Relaxed structures: P63/mcm Nb5N6(0001) on Fm-3m PbSe(111)

3 cells of Nb5N6(0001) on 4 of PbSe(111), with [10-10] along [10-1]; the film is strained by −3.5% and −3.5% in the plane and +2.6% along its normal. The learned potential PET-MAD placed the film on the substrate, for up to three pairs of terminations. DFT then relaxed up to 6 Å on each side of the interface, with the rest of the substrate held and the rest of the film rigid, and the same atoms of each slab alone.

The interface (54 N, 45 Nb, 28 Pb and 28 Se atoms), relaxed in r2SCAN+rVV10:
155
Lattice="-8.6904 0 0 4.3452 -7.5261 0 0 0 53.76" pbc="T T F"
Pb -0.105 -5.079 6.595
Pb -2.277 -1.316 6.595
Se 2.083 -6.323 7.971
Se -0.09 -2.56 7.971
Se -2.109 -6.227 8.089
Se -4.281 -2.464 8.089
Pb -2.231 -3.79 9.769
Pb -4.404 -0.027 9.769
Pb 2.162 -3.775 9.907
Pb -0.011 -0.012 9.907
Se -4.397 -5.048 11.595
Se -6.569 -1.284 11.595
Se 0.054 -4.984 11.663
Se -2.119 -1.221 11.663
Pb -2.173 -6.272 13.405
Pb 2.173 -6.272 13.405
Pb -4.345 -2.509 13.405
Pb 0 -2.509 13.405
Se -2.173 -3.763 15.179
Se 2.173 -3.763 15.179
Se -4.345 0 15.179
Se 0 0 15.179
Pb -4.345 -5.017 16.953
Pb 0 -5.017 16.953
Pb -6.518 -1.254 16.953
Pb -2.173 -1.254 16.953
Se -2.173 -6.272 18.727
Se 2.173 -6.272 18.727
Se -4.345 -2.509 18.727
Se 0 -2.509 18.727
Pb -2.173 -3.763 20.501
Pb 2.173 -3.763 20.501
Pb -4.345 0 20.501
Pb 0 0 20.501
Se -4.345 -5.017 22.275
Se 0 -5.017 22.275
Se -6.518 -1.254 22.275
Se -2.173 -1.254 22.275
Pb -2.173 -6.272 24.049
Pb 2.173 -6.272 24.049
Pb -4.345 -2.509 24.049
Pb 0 -2.509 24.049
Se -4.342 -7.491 25.782
Se 2.092 -3.799 25.828
Se -4.311 -0.014 25.834
Se -2.099 -3.74 25.878
Pb -6.517 -1.278 27.517
Pb -4.405 -5.045 27.568
Pb 0 -4.832 27.578
Pb -2.093 -1.107 27.768
Se -4.38 -2.312 29.295
Se -2.811 -6.688 29.443
Se 0.092 -2.555 29.406
Se 2.618 -6.282 29.619
Pb -0.072 -6.409 30.53
Pb -2.522 -4.111 30.662
Nb -4.29 -6.533 31.769
Nb 0.255 -3.762 31.797
Nb -4.203 -1.445 31.84
N -2.796 -5.644 32.775
N 0.214 -5.51 32.836
N -1.217 -3.091 32.845
N -2.774 -0.619 32.834
N 0.167 -0.567 32.843
N 3.079 -5.658 32.865
N -4.142 -3.116 32.861
N 1.648 -3.06 32.879
N -5.59 -0.633 32.867
Nb -2.678 -7.284 34.175
Nb 3.041 -7.32 34.209
Nb 0.169 -7.237 34.202
Nb -4.174 -4.756 34.188
Nb -1.288 -4.8 34.17
Nb 1.674 -4.776 34.197
Nb -5.615 -2.301 34.227
Nb -2.677 -2.278 34.203
Nb 0.178 -2.219 34.229
N -2.715 -5.618 35.53
N 0.191 -5.589 35.546
N 3.085 -5.629 35.562
N -4.142 -3.1 35.568
N -1.258 -3.121 35.556
N 1.626 -3.105 35.571
N -5.606 -0.596 35.564
N -2.732 -0.598 35.553
N 0.199 -0.573 35.562
Nb -4.15 -6.435 36.821
Nb -2.719 -3.955 36.838
Nb 0.188 -3.941 36.828
Nb -4.154 -1.42 36.83
Nb 1.625 -6.45 36.851
Nb -7.059 -1.43 36.855
N -2.733 -7.288 38.138
N 0.198 -7.294 38.137
N 3.081 -7.261 38.139
N -4.147 -4.785 38.137
N -1.264 -4.753 38.139
N 1.612 -4.779 38.138
N -2.733 -2.27 38.138
N 0.198 -2.276 38.137
N -5.61 -2.244 38.139
Nb -2.681 -5.626 39.49
Nb 0.151 -5.629 39.489
Nb 3.078 -5.57 39.489
Nb -4.194 -3.121 39.489
Nb -1.267 -3.062 39.489
Nb 1.665 -3.117 39.49
Nb -5.613 -0.553 39.489
Nb -2.681 -0.609 39.49
Nb 0.151 -0.612 39.489
N -2.734 -7.288 40.84
N 0.198 -7.293 40.841
N 3.082 -7.262 40.839
N -4.147 -4.785 40.841
N -1.263 -4.754 40.839
N 1.611 -4.779 40.84
N -2.734 -2.271 40.84
N 0.198 -2.276 40.841
N -5.608 -2.245 40.839
Nb -4.16 -6.445 42.158
Nb 1.635 -6.447 42.155
Nb -2.71 -3.938 42.155
Nb 0.185 -3.936 42.158
Nb -7.055 -1.429 42.155
Nb -4.16 -1.428 42.158
N -2.726 -5.606 43.473
N 0.192 -5.598 43.471
N 3.086 -5.62 43.472
N -4.154 -3.089 43.471
N -1.259 -3.111 43.472
N 1.619 -3.097 43.473
N -5.604 -0.603 43.472
N -2.726 -0.588 43.473
N 0.192 -0.581 43.471
Nb -2.675 -7.284 44.81
Nb 3.062 -7.309 44.809
Nb 0.17 -7.248 44.809
Nb -1.283 -4.8 44.809
Nb 1.67 -4.776 44.81
Nb -4.175 -4.739 44.809
Nb -5.628 -2.292 44.809
Nb -2.675 -2.267 44.81
Nb 0.17 -2.23 44.809
N -2.749 -5.619 46.193
N 0.195 -5.568 46.192
N 3.113 -5.636 46.199
N -4.15 -3.059 46.192
N -1.232 -3.127 46.199
N 1.596 -3.111 46.193
N -5.578 -0.619 46.199
N -2.749 -0.602 46.193
N 0.195 -0.551 46.192
Nb -4.156 -6.445 47.134
Nb 0.189 -3.937 47.134
Nb -4.156 -1.428 47.134

The strained slab of P63/mcm Nb5N6(0001) alone (54 N and 45 Nb atoms), relaxed in r2SCAN+rVV10:
99
Lattice="-8.6904 0 0 4.3452 -7.5261 0 0 0 28.8" pbc="T T F"
Nb -4.153 -6.437 6.777
Nb 0.192 -3.929 6.777
Nb -4.154 -1.42 6.777
N -2.738 -5.61 7.73
N 0.201 -5.567 7.73
N 3.112 -5.627 7.73
N -4.144 -3.058 7.73
N -1.233 -3.118 7.73
N 1.607 -3.101 7.73
N -5.578 -0.61 7.73
N -2.738 -0.593 7.73
N 0.201 -0.549 7.73
Nb -2.661 -7.281 9.105
Nb 3.059 -7.305 9.107
Nb 0.179 -7.229 9.109
Nb -1.286 -4.796 9.107
Nb 1.684 -4.772 9.105
Nb -4.167 -4.721 9.109
Nb -5.631 -2.288 9.107
Nb -2.661 -2.264 9.105
Nb 0.179 -2.212 9.109
N -2.718 -5.605 10.453
N 0.205 -5.582 10.459
N 3.098 -5.617 10.461
N -4.14 -3.073 10.459
N -1.247 -3.109 10.461
N 1.627 -3.097 10.453
N -5.593 -0.6 10.461
N -2.718 -0.588 10.453
N 0.205 -0.565 10.459
Nb -4.144 -6.429 11.739
Nb 0.202 -3.921 11.739
Nb -4.143 -1.412 11.739
Nb 1.634 -6.447 11.762
Nb -2.712 -3.938 11.762
Nb -7.057 -1.43 11.762
N -2.728 -7.276 13.049
N 0.203 -7.282 13.048
N 3.086 -7.25 13.05
N -4.142 -4.773 13.048
N 1.617 -4.767 13.049
N -1.259 -4.741 13.05
N -2.728 -2.259 13.049
N 0.203 -2.264 13.048
N -5.604 -2.232 13.05
Nb -2.675 -5.614 14.401
Nb 0.156 -5.618 14.4
Nb 3.083 -5.559 14.401
Nb -4.189 -3.109 14.4
Nb 1.67 -3.105 14.401
Nb -1.262 -3.05 14.401
Nb -2.675 -0.597 14.401
Nb 0.156 -0.6 14.4
Nb -5.607 -0.541 14.401
N -2.729 -7.276 15.751
N 0.203 -7.282 15.752
N 3.087 -7.251 15.751
N -4.142 -4.773 15.752
N 1.616 -4.768 15.751
N -1.258 -4.742 15.751
N -2.729 -2.259 15.751
N 0.203 -2.264 15.752
N -5.603 -2.233 15.751
Nb -4.155 -6.433 17.07
Nb 1.64 -6.435 17.067
Nb -2.705 -3.926 17.067
Nb 0.19 -3.925 17.07
Nb -7.05 -1.418 17.067
Nb -4.155 -1.416 17.07
N -2.721 -5.594 18.384
N 0.197 -5.587 18.382
N 3.091 -5.608 18.383
N -4.149 -3.078 18.382
N -1.254 -3.1 18.383
N 1.624 -3.085 18.384
N -5.599 -0.591 18.383
N -2.721 -0.577 18.384
N 0.197 -0.569 18.382
Nb -2.67 -7.273 19.721
Nb 3.067 -7.297 19.72
Nb 0.176 -7.236 19.721
Nb -1.278 -4.788 19.72
Nb 1.675 -4.764 19.721
Nb -4.17 -4.727 19.721
Nb -5.623 -2.28 19.72
Nb -2.67 -2.255 19.721
Nb 0.176 -2.219 19.721
N -2.744 -5.608 21.104
N 0.2 -5.556 21.104
N 3.118 -5.625 21.11
N -1.227 -3.116 21.11
N 1.601 -3.099 21.104
N -4.145 -3.048 21.104
N -5.572 -0.607 21.11
N -2.744 -0.59 21.104
N 0.2 -0.539 21.104
Nb -4.151 -6.434 22.045
Nb 0.194 -3.925 22.045
Nb -4.151 -1.416 22.045
